Relaxed structures: I-42m Cu2HgSiTe4(001) on Cmcm InBr(110)

3 cells of Cu2HgSiTe4(001) on 4 of InBr(110), with [1-10] along [001]; the film is strained by +4.9% and +0.2% in the plane and −3.6% along its normal. The learned potential PET-MAD placed the film on the substrate, for up to three pairs of terminations. DFT then relaxed up to 6 Å on each side of the interface, with the rest of the substrate held and the rest of the film rigid, and the same atoms of each slab alone.

The interface (48 Br, 24 Cu, 12 Hg, 48 In, 12 Si and 48 Te atoms), relaxed in r2SCAN+rVV10:
192
Lattice="-9.0797 0 0 -4.5398 -13.0179 0 0 0 60.48" pbc="T T F"
In -10.219 -10.554 6.967
In -5.679 -10.554 6.967
In -10.219 -4.045 6.967
In -5.679 -4.045 6.967
Br -10.219 -6.857 7.833
Br -5.68 -6.857 7.833
Br -5.68 -0.348 7.833
Br -1.14 -0.348 7.833
Br -12.487 -10.255 9.028
Br -7.947 -10.255 9.028
Br -7.947 -3.746 9.028
Br -3.407 -3.746 9.028
In -7.931 -6.694 9.966
In -3.391 -6.694 9.966
In -7.931 -0.185 9.966
In -3.391 -0.185 9.966
In -10.205 -8.968 11.204
In -5.665 -8.968 11.204
In -5.665 -2.459 11.204
In -1.125 -2.459 11.204
Br -10.215 -11.763 12.109
Br -5.675 -11.763 12.109
Br -10.215 -5.254 12.109
Br -5.675 -5.254 12.109
Br -7.945 -8.741 13.393
Br -3.405 -8.741 13.393
Br -7.945 -2.232 13.393
Br -3.405 -2.232 13.393
In -12.485 -11.542 14.425
In -7.945 -11.542 14.425
In -7.945 -5.033 14.425
In -3.405 -5.033 14.425
In -10.215 -7.406 15.299
In -5.675 -7.406 15.299
In -5.675 -0.897 15.299
In -1.135 -0.897 15.299
Br -10.215 -10.208 16.331
Br -5.675 -10.208 16.331
Br -10.215 -3.699 16.331
Br -5.675 -3.699 16.331
Br -7.945 -7.186 17.615
Br -3.405 -7.186 17.615
Br -7.945 -0.677 17.615
Br -3.405 -0.677 17.615
In -12.485 -9.987 18.647
In -7.945 -9.987 18.647
In -7.945 -3.478 18.647
In -3.405 -3.478 18.647
In -10.215 -12.361 19.521
In -5.675 -12.361 19.521
In -10.215 -5.851 19.521
In -5.675 -5.851 19.521
Br -10.215 -8.653 20.553
Br -5.675 -8.653 20.553
Br -5.675 -2.144 20.553
Br -1.135 -2.144 20.553
Br -12.485 -12.14 21.837
Br -7.945 -12.14 21.837
Br -7.945 -5.631 21.837
Br -3.405 -5.631 21.837
In -7.945 -8.432 22.869
In -3.405 -8.432 22.869
In -7.945 -1.923 22.869
In -3.405 -1.923 22.869
In -10.215 -10.806 23.743
In -5.675 -10.806 23.743
In -10.215 -4.296 23.743
In -5.675 -4.296 23.743
Br -10.215 -7.098 24.775
Br -5.675 -7.098 24.775
Br -5.675 -0.589 24.775
Br -1.135 -0.589 24.775
Br -12.468 -10.676 26.02
Br -7.96 -10.649 26.02
Br -7.993 -3.992 26.069
Br -3.347 -4.005 26.097
In -7.942 -6.766 26.989
In -3.392 -6.772 27.017
In -7.933 -0.476 27.001
In -3.422 -0.475 27.044
In -10.207 -9.196 27.834
In -5.671 -9.189 27.817
In -5.691 -2.65 28.423
In -1.11 -2.658 28.546
Br -5.746 -12.048 29.004
Br -10.158 -12.028 29.105
Br -10.148 -5.593 29.107
Br -5.68 -5.638 29.149
Br -7.929 -8.917 29.933
Br -3.407 -8.934 30.043
Br -7.731 -2.677 30.641
Br -3.625 -2.267 30.598
In -12.558 -11.668 31.115
In -7.936 -11.653 31.117
In -3.341 -6.195 31.189
In -7.898 -6.131 31.182
Cu -5.647 -2.434 32.16
Cu -5.796 -11.238 32.823
Cu -10.075 -6.629 32.843
Te -9.962 -9.056 33.215
Te -5.888 -8.811 33.213
Te -5.461 -4.666 33.327
Te -5.864 -0.184 33.286
Te -10.411 -4.264 33.394
Te -0.914 -0.581 33.386
Si -7.924 -8.94 34.793
Hg -3.386 -8.94 34.757
Si -7.903 -0.285 34.834
Hg -3.443 -0.292 34.849
Hg -7.899 -4.563 34.885
Si -3.412 -4.57 34.855
Te -12.468 -11.281 36.4
Te -7.927 -10.916 36.41
Te -7.931 -6.966 36.414
Te -3.388 -6.598 36.408
Te -3.402 -2.619 36.483
Te -7.916 -2.223 36.484
Cu -10.203 -11.105 37.675
Cu -5.659 -11.11 37.652
Cu -10.199 -6.771 37.652
Cu -5.663 -6.765 37.675
Cu -5.659 -2.431 37.652
Cu -1.123 -2.426 37.675
Te -10.399 -8.932 39.012
Te -5.442 -8.944 39.001
Te -9.982 -4.605 39.001
Te -5.859 -4.592 39.012
Te -5.442 -0.266 39.001
Te -1.319 -0.253 39.012
Hg -7.917 -8.931 40.512
Si -3.385 -8.935 40.525
Si -7.924 -4.595 40.525
Hg -3.377 -4.591 40.512
Hg -7.917 -0.252 40.512
Si -3.385 -0.256 40.525
Te -7.923 -11.286 42.114
Te -12.476 -10.918 42.12
Te -3.384 -6.947 42.114
Te -7.936 -6.579 42.12
Te -7.923 -2.608 42.114
Te -3.397 -2.24 42.12
Cu -10.199 -11.11 43.338
Cu -5.659 -6.771 43.338
Cu -1.119 -2.431 43.338
Cu -5.663 -11.105 43.361
Cu -10.203 -6.765 43.361
Cu -5.663 -2.426 43.361
Te -9.982 -8.944 44.687
Te -5.859 -8.932 44.699
Te -10.399 -4.592 44.699
Te -5.442 -4.605 44.687
Te -5.859 -0.253 44.699
Te -0.902 -0.266 44.687
Si -7.924 -8.935 46.212
Hg -3.377 -8.931 46.199
Hg -7.917 -4.591 46.199
Si -3.385 -4.595 46.212
Si -7.924 -0.256 46.212
Hg -3.377 -0.252 46.199
Te -12.463 -11.286 47.801
Te -7.936 -10.918 47.806
Te -7.923 -6.947 47.801
Te -3.397 -6.579 47.806
Te -3.384 -2.608 47.801
Te -7.936 -2.24 47.806
Cu -10.203 -11.105 49.048
Cu -5.659 -11.11 49.025
Cu -10.199 -6.771 49.025
Cu -5.663 -6.765 49.048
Cu -5.659 -2.431 49.025
Cu -1.123 -2.426 49.048
Te -10.38 -8.941 50.383
Te -5.469 -8.935 50.376
Te -10.008 -4.596 50.376
Te -5.84 -4.602 50.383
Te -5.469 -0.257 50.376
Te -1.3 -0.263 50.383
Si -3.386 -8.933 51.866
Si -7.926 -4.594 51.866
Si -3.386 -0.255 51.866
Hg -7.928 -8.938 52
Hg -3.388 -4.598 52
Hg -7.928 -0.259 52
Te -7.764 -11.351 53.518
Cu -10.191 -11.112 53.492
Te -12.614 -10.857 53.514
Te -3.224 -7.012 53.518
Cu -5.651 -6.773 53.492
Te -8.075 -6.518 53.514
Te -7.764 -2.673 53.518
Cu -1.111 -2.434 53.492
Te -3.535 -2.178 53.514

The strained slab of I-42m Cu2HgSiTe4(001) alone (24 Cu, 12 Hg, 12 Si and 48 Te atoms), relaxed in r2SCAN+rVV10:
96
Lattice="-9.0797 0 0 -4.5398 -13.0179 0 0 0 33.6" pbc="T T F"
Cu -5.657 -11.11 6.626
Cu -10.197 -6.771 6.629
Cu -5.657 -2.431 6.624
Te -9.91 -9.159 6.669
Te -5.934 -8.721 6.664
Te -5.37 -4.819 6.665
Te -10.474 -4.382 6.667
Te -0.83 -0.48 6.667
Te -5.934 -0.042 6.663
Hg -3.383 -8.939 8.134
Hg -7.922 -4.599 8.134
Hg -3.383 -0.26 8.133
Si -7.92 -8.94 8.262
Si -3.383 -4.6 8.261
Si -7.92 -0.261 8.261
Te -12.476 -11.272 9.832
Te -7.919 -10.946 9.834
Te -7.936 -6.932 9.832
Te -3.379 -6.606 9.834
Te -3.396 -2.593 9.832
Te -7.919 -2.267 9.834
Cu -10.201 -11.107 11.076
Cu -5.658 -11.112 11.053
Cu -10.197 -6.773 11.053
Cu -5.661 -6.767 11.076
Cu -5.658 -2.433 11.053
Cu -1.122 -2.428 11.076
Te -10.398 -8.934 12.414
Te -5.441 -8.946 12.402
Te -9.981 -4.607 12.402
Te -5.858 -4.594 12.414
Te -5.441 -0.268 12.402
Te -1.318 -0.255 12.414
Hg -7.915 -8.932 13.914
Si -3.383 -8.937 13.926
Si -7.923 -4.597 13.926
Hg -3.375 -4.593 13.914
Hg -7.915 -0.254 13.914
Si -3.383 -0.258 13.926
Te -7.922 -11.288 15.516
Te -12.475 -10.92 15.521
Te -3.382 -6.949 15.516
Te -7.935 -6.581 15.521
Te -7.922 -2.61 15.516
Te -3.395 -2.241 15.521
Cu -10.197 -11.112 16.74
Cu -5.658 -6.773 16.74
Cu -1.118 -2.433 16.74
Cu -5.661 -11.107 16.763
Cu -10.201 -6.767 16.763
Cu -5.661 -2.428 16.763
Te -9.981 -8.946 18.089
Te -5.858 -8.934 18.101
Te -10.398 -4.594 18.101
Te -5.441 -4.607 18.089
Te -5.858 -0.255 18.101
Te -0.901 -0.268 18.089
Si -7.923 -8.937 19.613
Hg -3.375 -8.932 19.601
Hg -7.915 -4.593 19.601
Si -3.383 -4.597 19.613
Si -7.923 -0.258 19.613
Hg -3.375 -0.254 19.601
Te -12.462 -11.288 21.203
Te -7.935 -10.92 21.208
Te -7.922 -6.949 21.203
Te -3.395 -6.581 21.208
Te -3.382 -2.61 21.203
Te -7.935 -2.241 21.208
Cu -10.201 -11.107 22.45
Cu -5.658 -11.112 22.427
Cu -10.197 -6.773 22.427
Cu -5.661 -6.767 22.45
Cu -5.658 -2.433 22.427
Cu -1.122 -2.428 22.45
Te -10.379 -8.944 23.784
Te -5.467 -8.937 23.777
Te -10.007 -4.598 23.777
Te -5.839 -4.604 23.784
Te -5.467 -0.259 23.777
Te -1.299 -0.265 23.784
Si -3.385 -8.935 25.267
Si -7.925 -4.596 25.267
Si -3.385 -0.257 25.267
Hg -7.926 -8.94 25.401
Hg -3.386 -4.6 25.401
Hg -7.926 -0.261 25.401
Te -7.763 -11.353 26.92
Cu -10.19 -11.114 26.893
Te -12.613 -10.859 26.915
Te -3.223 -7.014 26.92
Cu -5.65 -6.775 26.893
Te -8.073 -6.52 26.915
Te -7.763 -2.675 26.92
Cu -1.11 -2.436 26.893
Te -3.533 -2.18 26.915

The interface (48 Br, 24 Cu, 12 Hg, 48 In, 12 Si and 48 Te atoms), relaxed in r2SCAN+rVV10:
192
Lattice="-9.0797 0 0 -4.5398 -13.0179 0 0 0 60.48" pbc="T T F"
Br -12.497 -10.417 7.032
Br -7.957 -10.417 7.032
Br -7.957 -3.908 7.032
Br -3.417 -3.908 7.032
In -7.952 -6.54 8.169
In -3.412 -6.54 8.169
In -7.952 -0.031 8.169
In -3.412 -0.031 8.169
In -10.214 -9.128 8.688
In -5.674 -9.128 8.688
In -5.674 -2.619 8.688
In -1.134 -2.619 8.688
Br -10.221 -11.911 9.955
Br -5.681 -11.911 9.955
Br -10.221 -5.402 9.955
Br -5.681 -5.402 9.955
Br -7.954 -8.751 11.245
Br -3.414 -8.751 11.245
Br -7.954 -2.242 11.245
Br -3.414 -2.242 11.245
In -12.485 -11.542 12.306
In -7.945 -11.542 12.306
In -7.945 -5.033 12.306
In -3.405 -5.033 12.306
In -10.215 -7.406 13.18
In -5.675 -7.406 13.18
In -5.675 -0.897 13.18
In -1.135 -0.897 13.18
Br -10.215 -10.208 14.211
Br -5.675 -10.208 14.211
Br -10.215 -3.699 14.211
Br -5.675 -3.699 14.211
Br -7.945 -7.186 15.496
Br -3.405 -7.186 15.496
Br -7.945 -0.677 15.496
Br -3.405 -0.677 15.496
In -12.485 -9.987 16.527
In -7.945 -9.987 16.527
In -7.945 -3.478 16.527
In -3.405 -3.478 16.527
In -10.215 -12.361 17.401
In -5.675 -12.361 17.401
In -10.215 -5.851 17.401
In -5.675 -5.851 17.401
Br -10.215 -8.653 18.433
Br -5.675 -8.653 18.433
Br -5.675 -2.144 18.433
Br -1.135 -2.144 18.433
Br -12.485 -12.14 19.718
Br -7.945 -12.14 19.718
Br -7.945 -5.631 19.718
Br -3.405 -5.631 19.718
In -7.945 -8.432 20.749
In -3.405 -8.432 20.749
In -7.945 -1.923 20.749
In -3.405 -1.923 20.749
In -10.215 -10.806 21.623
In -5.675 -10.806 21.623
In -10.215 -4.296 21.623
In -5.675 -4.296 21.623
Br -10.215 -7.098 22.655
Br -5.675 -7.098 22.655
Br -5.675 -0.589 22.655
Br -1.135 -0.589 22.655
Br -12.485 -10.585 23.94
Br -7.945 -10.585 23.94
Br -7.945 -4.076 23.94
Br -3.405 -4.076 23.94
In -7.945 -6.877 24.971
In -3.405 -6.877 24.971
In -7.945 -0.368 24.971
In -3.405 -0.368 24.971
In -10.215 -9.251 25.845
In -5.675 -9.251 25.845
In -5.675 -2.742 25.845
In -1.135 -2.742 25.845
Br -10.165 -5.555 26.768
Br -5.723 -5.54 26.84
Br -5.649 -12.051 26.92
Br -10.221 -12.065 27.017
Br -7.971 -9.031 28.055
Br -3.37 -9.007 28.151
Br -3.267 -2.482 28.155
Br -8.117 -2.39 28.337
In -3.338 -5.283 29.027
In -7.999 -5.287 29.131
In -12.353 -11.78 29.22
In -7.852 -12.036 29.252
In -5.718 -7.627 29.691
In -10.186 -7.696 30.059
In -0.717 -1.26 30.531
Br -5.619 -4.157 30.554
Br -5.843 -10.206 30.813
Br -10.036 -10.501 30.921
Br -10.291 -4.181 31.045
In -5.588 -1.395 31.163
Cu -7.865 -9.777 32.311
Cu -2.943 -5.112 32.592
Cu -7.906 -0.992 32.757
Te -3.121 -7.529 33.056
Te -8.145 -7.415 33.059
Te -7.702 -12.066 33.341
Te -12.675 -11.628 33.288
Te -7.741 -3.372 33.338
Te -3.667 -2.884 33.415
Si -10.17 -7.516 34.647
Hg -5.642 -7.509 34.563
Hg -10.177 -11.87 34.769
Si -5.662 -11.833 34.806
Si -5.7 -3.154 34.881
Hg -1.101 -3.103 34.892
Te -5.669 -9.794 36.333
Te -10.209 -9.463 36.322
Te -10.209 -5.555 36.324
Te -5.669 -5.216 36.351
Te -1.121 -0.76 36.449
Te -5.69 -1.171 36.45
Cu -7.942 -9.667 37.593
Cu -3.406 -9.661 37.616
Cu -7.946 -5.322 37.616
Cu -3.402 -5.327 37.593
Cu -7.942 -0.988 37.593
Cu -3.406 -0.983 37.616
Te -12.265 -11.84 38.942
Te -7.725 -7.501 38.942
Te -3.185 -3.162 38.942
Te -8.142 -11.828 38.954
Te -3.602 -7.488 38.954
Te -8.142 -3.149 38.954
Si -10.207 -11.831 40.466
Hg -5.66 -11.827 40.454
Hg -10.199 -7.487 40.454
Si -5.667 -7.492 40.466
Si -1.127 -3.152 40.466
Hg -5.66 -3.148 40.454
Te -10.206 -9.843 42.056
Te -5.679 -9.475 42.061
Te -5.666 -5.504 42.056
Te -10.219 -5.136 42.061
Te -1.126 -1.165 42.056
Te -5.679 -0.796 42.061
Cu -7.946 -9.661 43.303
Cu -3.402 -9.667 43.28
Cu -7.942 -5.327 43.28
Cu -3.406 -5.322 43.303
Cu -7.945 -0.983 43.303
Cu -3.402 -0.988 43.28
Te -12.682 -11.828 44.64
Te -7.725 -11.84 44.629
Te -8.142 -7.488 44.64
Te -3.185 -7.501 44.629
Te -7.725 -3.162 44.629
Te -3.602 -3.149 44.64
Hg -10.199 -11.827 46.14
Hg -5.66 -7.487 46.14
Hg -1.12 -3.148 46.14
Si -5.667 -11.831 46.153
Si -10.207 -7.492 46.153
Si -5.667 -3.152 46.153
Te -5.666 -9.843 47.742
Te -10.219 -9.475 47.747
Te -10.206 -5.504 47.742
Te -5.679 -5.136 47.747
Te -5.666 -1.165 47.742
Te -1.139 -0.796 47.747
Cu -7.942 -9.667 48.966
Cu -3.406 -9.661 48.989
Cu -7.946 -5.322 48.989
Cu -3.402 -5.327 48.966
Cu -7.942 -0.988 48.966
Cu -3.406 -0.983 48.989
Te -12.291 -11.831 50.317
Te -8.123 -11.838 50.324
Te -7.751 -7.492 50.317
Te -3.583 -7.498 50.324
Te -8.123 -3.159 50.324
Te -3.211 -3.153 50.317
Si -10.209 -11.829 51.807
Si -5.669 -7.49 51.807
Si -1.129 -3.151 51.807
Hg -5.67 -11.834 51.941
Hg -10.21 -7.494 51.941
Hg -5.67 -3.155 51.941
Cu -3.394 -9.669 53.433
Cu -7.934 -5.33 53.433
Cu -3.394 -0.99 53.433
Te -10.047 -9.908 53.459
Te -5.817 -9.414 53.455
Te -5.507 -5.569 53.459
Te -10.357 -5.074 53.455
Te -0.967 -1.23 53.459
Te -5.817 -0.735 53.455
